Relaxed structures from a DFT study of the antiphase boundary on (0 0 1) with displacement vector 1/2[1 -1 0] in L12 Al3Lu

They can include metastable forms and reference structures, such as a clean host or a free molecule. Learned potentials proposed many of the starting structures, and made any amorphous part.

The faulted cell (27 Al and 9 Lu atoms), relaxed in r2SCAN:
36
Lattice="4.1599 0 0.0003 0 4.1599 0.0001 0.0029 0.0006 38.1943" pbc="T T T"
Lu 0 0 0
Al 2.08 2.08 0
Al 2.081 0 2.088
Al 0 2.08 2.089
Lu 0.001 0 4.171
Al 2.081 2.08 4.195
Al 2.082 0.001 6.264
Al 0.002 2.081 6.263
Lu 0.002 0.001 8.323
Al 2.082 2.081 8.488
Al 2.082 0.001 10.591
Al 0.002 2.08 10.591
Al 0.002 0 12.691
Lu 2.082 2.08 12.859
Al 2.083 0 14.917
Al 0.002 2.08 14.917
Al 0.003 0 16.985
Lu 2.083 2.08 17.009
Al 2.083 0.001 19.097
Al 0.003 2.081 19.097
Al 0.003 0.001 21.209
Lu 2.083 2.081 21.185
Al 2.083 0.001 23.277
Al 0.003 2.081 23.277
Lu 2.083 2.081 25.335
Al 0.003 0.001 25.503
Al 2.083 0 27.603
Al 0.003 2.081 27.603
Al 2.083 2.08 29.706
Lu 0.004 4.16 29.871
Al 2.084 0 31.93
Al 0.004 2.08 31.931
Lu 0.005 0.001 34.023
Al 2.085 2.081 33.999
Al 2.085 0.001 36.106
Al 0.005 2.081 36.105
